Relaxed structures from a DFT study of C at the asymmetric 52.2° grain boundary (3 -4 0)/(2 -11 10) (Σ75) in CsCl-type NiAl

They can include metastable forms and reference structures, such as a clean host or a free molecule. Learned potentials proposed many of the starting structures, and made any amorphous part.

A form of the boundary (155 Al, 4 C and 155 Ni atoms), relaxed in r2SCAN:
314
Lattice="8.5913 0 -0.0098 -2.8638 14.3188 0.004 0.7616 -6.3215 30.2414" pbc="T T T"
Al 0 0 0
Al 2.869 0.002 -0.003
Al 2.858 14.317 -0.003
Ni -1.416 12.316 0.153
Ni 1.435 12.309 0.152
Ni 4.292 12.308 0.166
Al 0.013 10.301 0.504
Al 2.862 10.303 0.498
Al 5.737 10.309 0.485
Ni 4.295 8.309 0.839
Ni -1.429 8.293 0.868
Ni 1.428 8.271 0.861
Al -0.018 6.29 1.148
Al 2.867 6.303 1.161
Al 5.72 6.309 1.157
Ni 1.446 4.29 1.495
Ni 4.295 4.305 1.474
Ni 7.117 4.289 1.46
Al -0.006 2.298 1.828
Al 2.879 2.304 1.853
Al 5.717 2.298 1.856
Ni 1.452 0.313 2.06
Ni 4.296 0.289 2.068
Ni 7.166 0.3 2.06
Al 0.013 12.602 2.19
Al 2.864 12.596 2.189
Al 5.757 12.606 2.177
Ni 4.316 10.574 2.447
Ni -1.417 10.589 2.455
Ni 1.426 10.578 2.467
Al 2.847 8.592 2.849
Al -0.019 8.59 2.868
Al 5.743 8.596 2.858
Ni 1.391 6.603 3.145
Ni 4.288 6.615 3.166
Ni 7.145 6.595 3.165
Al -0.057 4.572 3.392
Al 2.896 4.592 3.469
Al 5.676 4.594 3.468
Ni 1.427 2.614 3.879
Ni 7.15 2.582 3.915
Ni 4.328 2.606 3.988
Al 0.02 0.638 4.095
Al 2.889 0.621 4.125
Al 5.742 0.608 4.099
Ni 4.342 12.907 4.131
Ni -1.386 12.925 4.19
Ni 1.432 12.912 4.208
Al 0.005 10.898 4.438
Al 2.905 10.872 4.391
Al 5.771 10.883 4.408
Ni 1.346 8.873 4.898
Ni 4.3 8.901 4.855
Ni -1.373 8.913 4.983
Al 2.783 6.929 5.12
Al 5.75 6.936 5.147
Ni 1.36 4.87 5.23
Al -0.073 6.837 5.231
Ni 7.09 4.802 5.319
Ni 4.256 4.933 5.565
Al 2.891 2.886 5.968
Al 5.819 -1.19 6.1
Al 8.615 -1.106 6.113
Ni 1.451 0.96 6.143
Al 5.744 2.856 6.094
Al 0.03 2.967 6.064
Ni 4.374 0.817 6.228
Ni 7.201 0.882 6.197
Al 2.913 -1.161 6.289
Ni 1.534 11.101 6.253
Ni -1.434 11.193 6.339
Ni 4.372 11.216 6.291
Al 2.846 9.135 6.861
Al 5.661 9.289 6.89
Ni 4.245 7.209 7.043
Al 2.402 5.328 7.205
Ni 1.19 7.384 7.237
Ni -0.125 5.184 7.269
Al 5.855 5.361 7.291
Ni -1.406 7.432 7.281
Al -0.038 9.498 7.342
C 4.041 4.024 7.517
Ni 7.288 -1.069 8.201
Al 2.964 11.353 8.175
Al 0.188 0.882 8.302
Ni 1.588 2.922 8.25
Ni 0.489 11.81 8.288
Al -1.774 12.424 8.331
Al 4.878 -0.441 8.408
Ni 2.58 0.23 8.353
Al 4.052 2.17 8.521
C 4.456 8.432 8.511
Ni 6.389 1.52 8.566
Al -0.675 3.472 8.864
Ni 5.566 4.025 9.153
Ni 1.108 5.533 9.269
Al -1.298 6.084 9.324
Ni 4.96 6.701 9.334
Al 2.503 7.532 9.3
Al 3.368 4.747 9.372
Ni 0.001 8.124 9.483
Al 6.203 8.843 9.588
Ni 3.634 9.653 9.775
Al 1.242 10.185 9.894
Ni -1.14 10.87 10.077
Al 5.035 11.607 10.115
Ni 5.494 -2.063 10.271
Al 3.082 -1.36 10.308
Ni 0.687 -0.654 10.318
Al 6.928 -0.062 10.43
Ni 4.542 0.614 10.534
Al 2.184 1.307 10.496
Ni -0.161 1.886 10.706
Al 6.092 2.501 10.871
Ni 3.749 3.143 11.025
Al 1.339 3.848 10.955
Ni -1.021 4.489 11.122
Al 5.208 5.202 11.271
Ni 2.78 5.929 11.319
Al 0.421 6.546 11.388
Ni 6.639 7.218 11.42
Al 4.246 7.893 11.553
Ni 1.846 8.529 11.576
Al -0.559 9.214 11.743
Ni 5.636 9.915 11.797
Al 3.202 10.597 12
Ni 0.772 11.29 12.083
Al 1.251 -2.342 12.176
Ni 7.459 -1.668 12.304
Al 5.074 -1.024 12.403
Ni 2.693 -0.332 12.451
Al 0.331 0.301 12.558
Ni 6.558 0.941 12.697
Al 4.181 1.583 12.797
Ni 1.82 2.275 12.786
Al -0.577 2.926 12.941
Ni 5.624 3.583 13.079
Al 3.239 4.28 13.126
Ni 0.87 4.924 13.182
Al 7.066 5.61 13.296
Ni 4.659 6.275 13.395
Al 2.293 6.963 13.478
Ni -0.091 7.623 13.531
Al 6.112 8.287 13.639
Ni 3.736 8.964 13.753
Al 1.33 9.625 13.831
Ni -1.07 10.316 13.933
Al 5.128 10.972 14.06
Ni 5.586 -2.675 14.192
Al 3.199 -1.99 14.28
Ni 0.804 -1.336 14.389
Al 7.028 -0.677 14.511
Ni 4.659 -0.008 14.599
Al 2.258 0.663 14.667
Ni -0.115 1.323 14.765
Al 6.093 1.992 14.89
Ni 3.71 2.669 14.944
Al 1.317 3.318 15.008
Ni 7.523 3.999 15.112
Al 5.173 4.679 15.228
Ni 2.779 5.328 15.292
Al 0.396 6.005 15.346
Ni 6.604 6.674 15.47
Al 4.231 7.334 15.568
Ni 1.83 8.005 15.637
Al -0.539 8.675 15.724
Ni 5.685 9.333 15.847
Al 3.29 9.987 15.955
Ni 0.904 10.672 16.044
Al 1.361 -2.974 16.175
Ni 7.559 -2.319 16.303
Al 5.159 -1.628 16.405
Ni 2.753 -0.966 16.483
Al 0.377 -0.29 16.597
Ni 6.58 0.374 16.705
Al 4.196 1.034 16.758
Ni 1.83 1.722 16.84
Al -0.577 2.388 16.94
Ni 5.619 3.073 17.054
Al 3.25 3.718 17.11
Ni 0.865 4.415 17.157
Al 7.066 5.071 17.294
Ni 4.67 5.722 17.45
Al 2.308 6.414 17.439
Ni -0.069 7.056 17.539
Al 6.158 7.696 17.678
Ni 3.796 8.329 17.785
Al 1.415 9.021 17.833
Ni -0.97 9.665 17.932
Al 5.238 10.339 18.059
Ni 5.717 -3.293 18.153
Al 3.287 -2.599 18.235
Ni 0.853 -1.918 18.439
Al 7.048 -1.217 18.493
Ni 4.643 -0.532 18.659
Al 2.243 0.104 18.682
Ni -0.15 0.779 18.816
Al 6.069 1.452 18.848
Ni 3.709 2.068 18.917
Al 1.281 2.795 18.965
Ni 7.51 3.509 19.113
Ni 2.74 4.854 19.211
Al 5.15 4.149 19.281
Al 0.397 5.496 19.365
Ni 6.65 6.111 19.529
Al 4.305 6.691 19.739
Ni 1.947 7.383 19.702
Al -0.439 8.059 19.806
Ni 5.803 8.651 19.918
Al 3.407 9.357 19.927
Ni 0.995 10.06 19.964
Al 1.454 -3.61 20.12
Ni 7.629 -2.872 20.158
Al 5.247 -2.188 20.342
Ni 2.855 -1.656 20.46
Al 0.286 -0.846 20.647
Ni 6.488 -0.127 20.753
Al 3.986 0.466 20.935
Ni 1.529 1.296 20.902
Al 7.787 1.913 20.911
Al 3.121 3.251 20.863
Ni 5.381 2.464 20.967
Ni 0.924 3.972 21.083
Al 7.164 4.525 21.371
C 2.034 -0.434 21.725
Al 2.437 5.828 21.715
Ni 0.1 6.477 21.67
Al 1.612 8.438 21.828
Al 8.264 -4.427 21.905
Ni 6 -3.812 21.948
Al 6.301 7.116 21.933
Ni 3.909 7.767 21.882
Ni 4.901 5.075 21.985
Ni -0.799 9.066 22.034
Al 3.525 -3.356 22.061
C 2.448 3.974 22.718
Al 6.527 -1.501 22.894
Al 0.634 2.637 22.944
Ni 5.299 0.613 22.998
Ni 7.895 0.565 22.955
Al 4.087 2.669 23.031
Ni 6.614 2.814 22.966
Ni 2.244 0.789 23.192
Al 0.828 -1.292 23.346
Al 3.643 -1.138 23.375
Ni 2.117 -3.218 23.944
Ni 7.923 -3.196 23.897
Al 3.577 9.158 23.947
Ni 4.955 -3.103 23.983
Ni -0.712 7.115 24.039
Ni 2.115 7.181 24.008
Al 0.745 5.142 24.142
Ni 5.038 7.037 24.092
Al -2.126 9.103 24.122
Al 0.67 9.187 24.135
Al 6.459 5.03 24.172
Al 3.598 5.111 24.268
Ni 2.234 3.064 24.671
Ni -0.601 3.195 24.917
Al 6.562 1.16 25.005
Ni 5.129 3.127 25.006
Al 0.739 1.061 25.089
Al 3.706 1.068 25.116
Ni 5.143 -0.876 25.337
Ni 7.862 -0.915 25.253
Ni 2.189 -0.904 25.381
Al 0.718 -2.885 25.828
Al 3.584 -2.875 25.845
Al 6.484 -2.9 25.798
Ni 5.057 -4.915 26.027
Ni 7.875 -4.928 26.045
Ni 2.147 -4.91 26.104
Al 0.747 7.389 26.137
Al 3.6 7.377 26.111
Al 6.469 7.359 26.14
Ni 2.161 5.391 26.247
Ni -0.661 5.415 26.321
Ni 5.062 5.384 26.357
Al 0.813 3.403 26.767
Al 3.593 3.406 26.767
Al 6.546 3.425 26.844
Ni -0.656 1.403 27.07
Ni 2.201 1.382 27.07
Ni 5.098 1.394 27.091
Al 0.746 -0.599 27.378
Al 3.642 -0.595 27.387
Al 6.508 -0.592 27.368
Ni 2.173 -2.577 27.789
Ni 5.063 -2.581 27.768
Ni 7.906 -2.592 27.78
Al 3.625 -4.599 28.047
Al 6.476 -4.605 28.046
Al 0.732 -4.609 28.058
Ni -0.677 7.697 28.175
Ni 2.193 7.708 28.168
Ni 5.037 7.684 28.175
Al 0.772 5.7 28.38
Al 3.61 5.693 28.382
Al 6.495 5.699 28.407
Ni 5.043 3.707 28.741
Ni -0.628 3.708 28.776
Ni 2.194 3.693 28.761
Al 0.77 1.688 29.078
Al 3.622 1.694 29.074
Al 6.507 1.707 29.088
Ni 2.194 -0.312 29.396
Ni 5.061 -0.274 29.375
Ni 7.918 -0.296 29.368
Al 3.627 -2.306 29.738
Al 6.476 -2.304 29.732
Al 0.752 -2.312 29.751
Ni 2.197 -4.311 30.07
Ni 5.054 -4.312 30.083
Ni 7.905 -4.319 30.083

The clean boundary (155 Al and 155 Ni atoms), relaxed in r2SCAN:
310
Lattice="8.5913 0 -0.0032 -2.8638 14.3188 -0.0081 1.0216 -5.9528 30.1693" pbc="T T T"
Al 0 0 0
Al 2.867 0.006 0.005
Al 2.849 14.293 -0.008
Ni -1.427 12.324 0.128
Ni 1.434 12.298 0.116
Ni 4.302 12.293 0.128
Al -0.011 10.3 0.42
Al 2.884 10.291 0.442
Al 5.734 10.297 0.433
Ni -1.431 8.276 0.843
Ni 1.412 8.285 0.829
Ni 4.313 8.28 0.839
Al -0.013 6.289 1.167
Al 2.847 6.303 1.166
Al 5.737 6.295 1.183
Ni 4.26 4.323 1.539
Ni 1.428 4.293 1.602
Ni 7.176 4.295 1.564
Al -0.013 2.296 1.866
Al 2.881 2.31 1.882
Al 5.728 2.31 1.881
Ni 1.446 0.314 2.069
Ni 4.315 0.296 2.056
Ni 7.155 0.289 2.059
Al 2.872 12.58 2.137
Al 0.003 12.604 2.159
Al 5.759 12.596 2.164
Ni -1.417 10.581 2.405
Ni 1.399 10.585 2.376
Ni 4.342 10.56 2.415
Al -0.021 8.593 2.829
Al 2.834 8.597 2.791
Al 5.763 8.578 2.84
Ni 1.384 6.621 3.146
Ni 4.268 6.611 3.155
Ni 7.181 6.573 3.209
Al 5.673 4.604 3.466
Al 0.031 4.577 3.583
Al 2.805 4.588 3.606
Ni 1.419 2.542 3.883
Ni 4.339 2.637 3.991
Ni 7.168 2.615 3.963
Al -0.019 0.591 4.092
Al 2.925 0.618 4.11
Al 5.752 0.621 4.114
Ni 1.453 12.895 4.129
Ni 4.313 12.86 4.102
Ni -1.371 12.937 4.199
Al 2.847 10.844 4.303
Al 0.012 10.894 4.391
Al 5.818 10.865 4.406
Ni 4.28 8.883 4.758
Ni -1.335 8.879 4.937
Ni 1.339 8.851 4.859
Al 2.809 6.95 5.074
Al 5.697 6.944 5.175
Ni 7.003 4.866 5.339
Al -0.028 6.787 5.258
Ni 4.274 4.9 5.475
Al 2.919 2.776 5.962
Al 0.069 3.02 6.038
Ni 1.384 0.882 6.064
Al 5.819 2.909 6.136
Al 2.942 13.11 6.074
Al 5.701 13.095 6.116
Al 2.993 -1.095 6.229
Ni 7.224 0.864 6.215
Ni 1.528 11.091 6.216
Ni 4.258 11.092 6.157
Ni 4.472 0.906 6.278
Ni -1.301 11.247 6.358
Al 2.856 9.134 6.817
Al 5.638 9.113 6.772
Al 2.146 5.157 6.859
Ni -0.18 5.235 7.23
Ni 3.878 6.93 7.173
Ni 1.236 7.398 7.217
Al 5.78 5.453 7.323
Ni -1.341 7.484 7.296
Al 0.009 9.546 7.365
Ni 1.826 3.131 8.207
Ni 5.588 10.951 8.163
Al 3.132 11.402 8.171
Al 1.339 -1.559 8.324
Ni 7.402 -0.939 8.263
Ni 2.737 0.453 8.276
Al 0.302 1.037 8.279
Ni 0.719 11.993 8.268
Al 5.052 -0.255 8.395
Al 4.219 2.411 8.541
Ni 6.538 1.7 8.583
Al -0.499 3.601 8.88
Al 3.542 5.022 9.07
Ni 5.788 4.191 9.237
Ni 1.188 5.664 9.176
Al -1.206 6.208 9.307
Ni 5.091 6.948 9.328
Al 2.611 7.683 9.259
Ni 0.139 8.235 9.472
Al 6.359 9.008 9.458
Ni 3.918 9.713 9.745
Al 1.413 10.303 9.841
Ni -1 11.049 9.981
Ni 5.579 -1.858 10.233
Al 5.16 11.848 10.199
Al 3.223 -1.167 10.278
Ni 0.853 -0.43 10.344
Al 7.065 0.12 10.445
Ni 4.672 0.811 10.519
Al 2.346 1.495 10.461
Ni 0.011 2.061 10.681
Al 6.239 2.646 10.899
Ni 3.889 3.389 10.925
Al 1.504 4.042 10.892
Ni -0.88 4.635 11.12
Al 5.335 5.401 11.226
Ni 2.935 6.043 11.203
Al 0.58 6.692 11.329
Ni 6.787 7.399 11.373
Al 4.399 8.051 11.475
Ni 2.015 8.687 11.521
Al -0.414 9.389 11.669
Ni 5.783 10.086 11.781
Al 3.341 10.754 11.94
Ni 0.923 11.459 12.014
Al 1.398 -2.165 12.134
Ni 7.573 -1.497 12.322
Al 5.198 -0.847 12.384
Ni 2.826 -0.142 12.415
Al 0.457 0.478 12.556
Ni 6.674 1.097 12.719
Ni 1.948 2.463 12.726
Al 4.305 1.794 12.75
Al -0.442 3.079 12.923
Ni 5.774 3.774 13.051
Al 3.379 4.458 13.074
Ni 0.977 5.074 13.135
Al 7.208 5.789 13.252
Ni 4.816 6.46 13.351
Al 2.44 7.109 13.403
Ni 0.05 7.79 13.465
Al 6.256 8.464 13.592
Ni 3.87 9.118 13.706
Al 1.476 9.793 13.776
Ni -0.921 10.493 13.863
Al 5.267 11.139 14.034
Ni 5.727 -2.512 14.168
Al 3.339 -1.813 14.236
Ni 0.948 -1.159 14.358
Al 7.154 -0.509 14.515
Ni 4.774 0.182 14.577
Al 2.391 0.85 14.631
Ni 0.006 1.491 14.747
Al 6.218 2.171 14.873
Ni 3.847 2.854 14.912
Al 1.461 3.486 14.967
Ni 7.664 4.173 15.08
Al 5.277 4.86 15.199
Ni 2.891 5.493 15.253
Al 0.52 6.176 15.293
Ni 6.732 6.856 15.419
Al 4.346 7.496 15.535
Ni 1.964 8.165 15.589
Al -0.417 8.856 15.651
Ni 5.79 9.506 15.808
Al 3.399 10.16 15.93
Ni 1.011 10.858 15.998
Al 1.47 -2.793 16.132
Ni 7.659 -2.147 16.303
Al 5.262 -1.446 16.39
Ni 2.868 -0.771 16.46
Al 0.482 -0.117 16.574
Ni 6.687 0.557 16.701
Al 4.298 1.238 16.762
Ni 1.921 1.887 16.815
Al -0.47 2.558 16.914
Ni 5.761 3.273 17.031
Al 3.359 3.889 17.092
Ni 0.964 4.573 17.115
Al 7.18 5.268 17.243
Ni 4.79 5.884 17.439
Al 2.433 6.553 17.415
Ni 0.064 7.249 17.447
Al 6.28 7.868 17.61
Ni 3.912 8.489 17.751
Al 1.539 9.194 17.781
Ni -0.836 9.844 17.844
Al 5.34 10.512 18.031
Ni 5.815 -3.112 18.152
Al 3.396 -2.407 18.226
Ni 0.954 -1.74 18.385
Al 7.151 -1.042 18.497
Ni 4.722 -0.341 18.644
Al 2.338 0.295 18.691
Ni -0.049 0.948 18.793
Al 6.158 1.655 18.837
Al 1.403 2.945 18.939
Ni 3.803 2.304 18.963
Ni 7.617 3.711 19.046
Ni 2.849 4.957 19.241
Al 5.234 4.304 19.274
Al 0.499 5.7 19.267
Ni 6.726 6.285 19.485
Ni 2.066 7.536 19.647
Al 4.391 6.852 19.705
Al -0.328 8.227 19.721
Ni 5.885 8.777 19.822
Al 3.515 9.513 19.888
Ni 1.159 10.205 19.933
Al 1.578 -3.501 19.967
Ni 7.737 -2.702 20.185
Al 5.325 -1.957 20.325
Ni 2.82 -1.366 20.421
Al 0.379 -0.661 20.707
Ni 6.598 0.112 20.694
Ni 1.647 1.398 20.837
Al 4.127 0.664 20.906
Al 7.944 2.139 20.859
Ni 0.95 4.156 20.929
Ni 5.549 2.682 20.99
Al 3.195 3.325 21.096
Al 7.236 4.746 21.286
Al 2.519 5.936 21.625
Ni 0.2 6.647 21.582
Al 1.686 8.601 21.771
Al 5.399 9.906 21.842
Ni 6.019 -3.646 21.898
Al 6.436 7.31 21.887
Ni 4.001 7.894 21.89
Ni -0.664 9.286 21.902
Al 3.605 -3.055 21.995
Ni 1.15 -2.604 22.003
Ni 4.912 5.215 21.959
Al 6.729 -1.199 22.801
Al 0.958 2.894 22.843
Ni 5.502 0.949 22.949
Ni 8.079 0.863 22.87
Ni 6.918 3.112 22.935
Ni 2.859 1.417 22.993
Al 3.882 -0.787 23.349
Al 4.591 3.189 23.307
Al 1.1 -0.766 23.394
Ni 8.039 -2.9 23.808
Ni 5.21 -2.744 23.95
Ni 2.266 7.441 23.888
Al 3.745 9.442 23.937
Ni 2.479 -2.745 24.008
Al 0.919 5.438 24.03
Ni -0.486 7.483 23.951
Al -1.827 9.571 24.042
Al 6.669 5.326 24.128
Ni 5.354 7.465 24.102
Al 0.932 9.556 24.084
Al 3.818 5.57 24.204
Ni 2.463 3.447 24.69
Ni -0.265 3.48 24.827
Al 6.765 1.56 24.908
Al 1.04 1.403 24.991
Al 3.929 1.397 25.092
Ni 8.073 -0.532 25.229
Ni 5.399 -0.504 25.307
Ni 2.458 -0.536 25.408
Al 0.92 -2.518 25.76
Al 6.725 -2.548 25.775
Al 3.891 -2.497 25.863
Ni 8.109 -4.59 25.967
Ni 5.285 -4.548 26.037
Ni 2.425 -4.513 26.063
Al 0.986 7.726 26.052
Al 3.812 7.729 26.056
Al 6.757 7.756 26.074
Ni -0.43 5.731 26.203
Ni 2.399 5.709 26.175
Ni 5.319 5.805 26.283
Al 3.933 3.758 26.56
Al 6.707 3.77 26.583
Al 1.065 3.743 26.699
Ni 2.469 1.736 27.011
Ni 5.354 1.725 27.02
Ni -0.443 1.773 26.957
Al 0.975 -0.231 27.326
Al 6.759 -0.247 27.337
Al 3.904 -0.25 27.375
Ni 2.396 -2.213 27.751
Ni 5.338 -2.238 27.79
Ni 8.155 -2.235 27.761
Al 6.735 -4.257 28.007
Al 0.979 -4.25 28.002
Al 3.865 -4.234 28.028
Ni 5.291 8.032 28.097
Ni -0.417 8.057 28.107
Ni 2.423 8.051 28.11
Al 1.01 6.037 28.285
Al 3.856 6.037 28.284
Al 6.75 6.051 28.299
Ni 2.478 4.024 28.627
Ni -0.439 4.052 28.602
Ni 5.31 4.053 28.564
Al 3.891 2.043 29
Al 1.001 2.051 28.982
Al 6.751 2.057 28.999
Ni 2.425 0.067 29.327
Ni 5.325 0.061 29.337
Ni 8.169 0.071 29.323
Al 1.004 -1.951 29.733
Al 6.748 -1.953 29.746
Al 3.854 -1.944 29.724
Ni 5.304 -3.951 30.05
Ni 8.164 -3.977 30.037
Ni 2.436 -3.946 30.038

The guest in the perfect crystal (72 Al, 1 C and 72 Ni atoms), relaxed in r2SCAN:
145
Lattice="12.8071 0 0 6.4036 11.455 0 2.5614 -5.7275 11.5264" pbc="T T T"
Ni 6.385 0.023 0.006
Ni 6.391 2.846 0.002
Ni 12.797 2.885 0
Al 8.322 1.434 0.646
Al 14.727 4.297 0.642
Al 8.331 7.149 0.643
Al 14.707 7.149 0.645
Al 8.331 10.039 0.641
Al 14.707 10.036 0.648
Al 1.904 1.436 0.651
Al 8.307 4.296 0.654
Ni 3.827 -0.014 1.299
Ni 10.255 -0.017 1.272
Ni 3.838 2.866 1.286
Ni 10.242 2.866 1.285
Ni 3.85 5.746 1.271
Ni 10.229 5.748 1.299
C 7.04 8.592 1.285
Ni 10.292 8.596 1.301
Ni 16.595 8.591 1.271
Al 5.757 1.435 1.929
Al 12.177 1.435 1.917
Al 5.772 4.296 1.92
Al 12.162 4.298 1.925
Al 5.749 7.148 1.93
Al 12.181 7.151 1.923
Al 12.18 10.038 1.926
Al 18.557 10.038 1.928
Ni 7.694 0.024 2.573
Ni 14.104 0.036 2.597
Ni 7.687 2.846 2.571
Ni 14.092 2.886 2.568
Ni 7.699 5.695 2.602
Ni 14.099 5.709 2.566
Ni 14.076 8.594 2.574
Ni 7.846 8.593 2.887
Al 3.269 -1.39 3.249
Al 9.607 -1.441 3.205
Al 3.209 1.449 3.214
Al 9.621 1.427 3.202
Al 9.614 4.284 3.21
Al 16.023 4.303 3.206
Al 9.674 7.127 3.247
Al 16.01 7.168 3.205
Ni 11.55 -0.015 3.836
Ni 5.129 2.873 3.837
Ni 11.535 2.859 3.839
Ni 5.143 5.741 3.843
Ni 11.576 8.598 3.842
Ni 5.147 0.026 3.861
Ni 11.554 5.712 3.854
Ni 17.92 8.589 3.892
Al 7.056 -1.417 4.489
Al 7.053 1.446 4.503
Al 13.452 1.445 4.496
Al 7.046 4.281 4.505
Al 13.459 4.293 4.493
Al 13.462 7.149 4.486
Al 13.444 -1.391 4.564
Al 7.038 7.122 4.564
Ni 8.977 0.004 5.12
Ni 15.379 0.031 5.146
Ni 8.984 2.861 5.128
Ni 15.373 2.871 5.132
Ni 8.974 5.707 5.138
Ni 15.384 5.724 5.128
Ni 8.978 8.596 5.145
Ni 15.357 8.589 5.133
Al 4.496 -1.422 5.769
Al 10.882 -1.431 5.769
Al 4.492 1.45 5.777
Al 10.895 1.428 5.756
Al 10.898 4.294 5.76
Al 17.297 4.293 5.774
Al 10.903 7.163 5.76
Al 17.284 7.153 5.778
Ni 6.419 -2.862 6.394
Ni 12.783 -2.862 6.438
Ni 6.404 0.006 6.413
Ni 12.802 0.017 6.435
Ni 12.808 2.866 6.413
Ni 12.807 5.727 6.407
Ni 19.207 5.714 6.441
Ni 6.418 2.866 6.453
Al 8.32 -1.433 7.042
Al 8.326 1.428 7.038
Al 8.326 4.296 7.045
Al 14.726 4.303 7.048
Al 14.723 7.156 7.05
Al 14.719 -1.423 7.059
Al 14.725 1.437 7.055
Al 8.316 7.164 7.052
Ni 3.82 -2.862 7.644
Ni 10.237 -2.862 7.685
Ni 10.244 -0.012 7.662
Ni 16.641 -0.002 7.684
Ni 10.263 2.866 7.659
Ni 16.626 2.867 7.704
Ni 10.242 5.746 7.657
Ni 16.641 5.732 7.69
Al 5.746 -1.445 8.32
Al 12.15 -1.424 8.341
Al 5.742 1.426 8.329
Al 12.164 1.435 8.329
Al 12.165 4.307 8.32
Al 18.546 4.297 8.337
Al 12.152 7.167 8.324
Al 18.551 7.165 8.338
Ni 7.673 -2.867 8.965
Ni 14.061 -2.857 8.969
Ni 7.666 -0.026 8.952
Ni 14.068 0.001 8.978
Ni 7.663 2.863 8.952
Ni 14.092 2.87 8.964
Ni 14.065 5.735 8.97
Ni 20.474 5.753 8.959
Al 9.601 1.396 9.534
Al 9.604 4.338 9.533
Al 3.193 -4.277 9.592
Al 9.586 -4.289 9.604
Al 9.593 -1.44 9.602
Al 15.992 -1.441 9.595
Al 15.989 1.421 9.609
Al 15.987 4.31 9.611
Ni 17.898 -0.022 10.236
Ni 11.529 2.87 10.205
Ni 17.895 5.747 10.244
Ni 5.109 -2.869 10.26
Ni 11.51 -2.855 10.258
Ni 11.496 0.02 10.26
Ni 17.873 2.862 10.255
Ni 11.499 5.719 10.255
Al 6.969 1.395 10.849
Al 7.022 -4.299 10.892
Al 13.431 -4.28 10.888
Al 7.028 -1.445 10.883
Al 13.425 -1.423 10.895
Al 13.438 1.446 10.893
Al 13.438 4.291 10.892
Al 19.775 4.333 10.85
Ni 8.796 2.867 11.21
Ni 15.346 -5.691 11.495
Ni 8.941 -0.032 11.5
Ni 15.352 -0.019 11.524
Ni 15.373 2.866 11.524

The guest in the perfect crystal (72 Al, 1 C and 72 Ni atoms), relaxed in r2SCAN:
145
Lattice="12.8071 0 0 6.4036 11.455 0 2.5614 -5.7275 11.5264" pbc="T T T"
Ni 6.373 0 0.004
Ni 6.384 2.876 0.004
Ni 12.776 8.588 0.005
Al 1.899 1.417 0.647
Al 8.277 1.45 0.639
Al 14.711 4.28 0.641
Al 14.684 7.129 0.627
Al 8.296 10.026 0.606
Al 14.682 10.015 0.626
Al 8.304 4.306 0.659
Al 8.299 7.179 0.659
Ni 10.149 0.03 1.204
Ni 16.557 8.545 1.199
Ni 3.816 -0.01 1.297
Ni 3.826 2.864 1.288
Ni 10.217 2.861 1.281
Ni 10.227 5.728 1.297
Ni 16.624 5.721 1.271
Ni 10.217 8.61 1.3
Al 18.374 10.018 1.549
Al 5.743 1.436 1.925
Al 12.141 1.429 1.877
Al 5.753 4.303 1.923
Al 12.158 4.284 1.918
Al 5.736 7.156 1.879
Al 12.148 7.153 1.923
Al 12.152 10.023 1.93
Ni 7.663 0.005 2.556
Ni 14.045 -0.045 2.587
Ni 14.073 2.84 2.571
Ni 7.675 2.867 2.573
Ni 14.081 5.717 2.565
Ni 7.668 5.75 2.579
Ni 7.64 8.639 2.593
Ni 14.068 8.576 2.553
Al 9.58 -1.44 3.158
C 12.807 -1.433 3.204
Al 3.191 1.42 3.216
Al 9.616 1.412 3.193
Al 9.606 4.293 3.204
Al 16.009 4.293 3.204
Al 9.595 7.175 3.215
Al 16.02 7.167 3.193
Al 3.228 -1.428 3.251
Ni 11.569 -0.052 3.816
Ni 11.543 2.836 3.83
Ni 5.131 2.87 3.843
Ni 5.138 5.746 3.837
Ni 11.536 5.72 3.836
Ni 17.976 8.632 3.82
Ni 5.143 0.011 3.856
Ni 11.548 8.582 3.852
Al 7.059 -1.436 4.479
Al 7.063 1.434 4.485
Al 13.475 1.431 4.529
Al 7.053 4.303 4.49
Al 13.459 4.284 4.486
Al 7.07 7.158 4.531
Al 13.468 7.15 4.484
Al 13.644 -1.431 4.859
Ni 8.994 -0.023 5.108
Ni 8.985 2.859 5.111
Ni 15.395 2.866 5.137
Ni 8.994 5.726 5.127
Ni 15.385 5.723 5.12
Ni 15.395 8.597 5.112
Ni 2.655 0.042 5.209
Ni 9.062 8.557 5.204
Al 10.912 1.409 5.749
Al 10.907 4.28 5.75
Al 4.529 -1.428 5.783
Al 10.916 -1.44 5.802
Al 4.528 1.458 5.781
Al 17.307 4.306 5.767
Al 10.935 7.137 5.769
Al 17.312 7.17 5.761
Ni 6.435 -2.868 6.405
Ni 6.436 -0.002 6.403
Ni 6.434 2.873 6.415
Ni 12.815 2.861 6.422
Ni 6.42 5.728 6.433
Ni 12.827 5.71 6.404
Ni 12.827 -2.9 6.522
Ni 12.828 0.034 6.524
Al 8.347 -1.441 7.038
Al 8.349 1.421 7.023
Al 8.345 4.293 7.03
Al 14.746 7.153 7.04
Al 14.749 1.451 7.082
Al 14.74 4.294 7.052
Al 8.353 7.149 7.063
Al 14.789 -1.427 7.155
Ni 3.881 -2.873 7.685
Ni 10.254 -2.875 7.699
Ni 3.875 0.015 7.699
Ni 10.26 -0.003 7.686
Ni 10.26 2.857 7.662
Ni 16.664 2.872 7.707
Ni 10.27 5.716 7.67
Ni 16.655 5.727 7.699
Al 5.782 -1.436 8.323
Al 5.778 1.429 8.321
Al 12.172 4.294 8.327
Al 18.567 4.293 8.319
Al 12.187 7.153 8.321
Al 12.163 -1.432 8.369
Al 12.161 1.447 8.359
Al 18.559 7.144 8.358
Ni 7.695 -0.012 8.946
Ni 7.697 2.847 8.93
Ni 7.694 5.731 8.945
Ni 7.691 -2.867 8.961
Ni 14.08 -2.872 8.989
Ni 14.075 0.012 9.004
Ni 14.078 2.871 8.988
Ni 14.081 5.726 8.973
Al 3.214 -4.284 9.576
Al 9.586 -4.294 9.613
Al 9.601 -1.434 9.607
Al 16.013 -1.434 9.616
Al 9.611 1.412 9.576
Al 15.995 1.43 9.614
Al 9.61 4.291 9.566
Al 15.99 4.296 9.612
Ni 5.118 -2.867 10.235
Ni 5.108 -0.013 10.228
Ni 17.898 2.844 10.236
Ni 11.513 2.862 10.249
Ni 11.518 5.734 10.235
Ni 17.892 5.733 10.249
Ni 11.503 -2.857 10.264
Ni 11.513 0.002 10.273
Al 19.791 4.287 10.779
Al 7.027 -4.294 10.895
Al 13.42 -4.29 10.871
Al 7.032 -1.435 10.883
Al 13.427 -1.434 10.905
Al 7.024 1.408 10.853
Al 13.424 1.438 10.912
Al 13.426 4.3 10.897
Ni 8.944 2.825 11.411
Ni 8.946 5.759 11.412
Ni 15.352 -2.869 11.501
Ni 8.958 -0.002 11.513
Ni 15.339 -0.013 11.52
